Relaxed crystal structures

Ba4Mg(CN2)4F2 (P21/c), relaxed in HSE06:
{"group": "P2_1/c", "cell": {"a": 8.43, "b": 8.564, "c": 8.443, "beta": 109.29}, "sites": [["Ba", "4e", 0.2544, 0.1734, 0.756], ["Ba", "4e", 0.2899, 0.6665, 0.9125], ["Mg", "2a", 0, 0, 0], ["C", "4e", 0.0084, 0.6438, 0.1457], ["C", "4e", 0.4242, 0.0562, 0.1601], ["N", "4e", 0.0003, 0.043, 0.2551], ["N", "4e", 0.0163, 0.7472, 0.0487], ["N", "4e", 0.2816, 0.0063, 0.0923], ["N", "4e", 0.4354, 0.61, 0.269], ["F", "4e", 0.3699, 0.131, 0.4967]]}

Ba4Mg(CN2)4F2 (I-4), relaxed in HSE06:
{"group": "I-4", "cell": {"a": 10.903, "c": 5.71}, "sites": [["Ba", "8g", 0.1507, 0.3629, -0.0139], ["Mg", "2a", 0, 0, 0], ["N", "8g", 0.0515, 0.1499, 0.1958], ["C", "8g", 0.0829, 0.1971, 0.3802], ["N", "8g", 0.1173, 0.2545, 0.553], ["F", "2c", 0, 0.5, 0.25], ["F", "2d", 0, 0.5, 0.75]]}

Ba3Ir(CN)3 (P63/m), relaxed in HSE06:
{"group": "P6_3/m", "cell": {"a": 9.244, "c": 5.793}, "sites": [["Ba", "6h", 0.3772, 0.0725, 0.25], ["Ir", "2c", "1/3", "2/3", 0.25], ["C", "6h", 0.1479, 0.7004, 0.25], ["N", "6h", 0.031, 0.7271, 0.25]]}
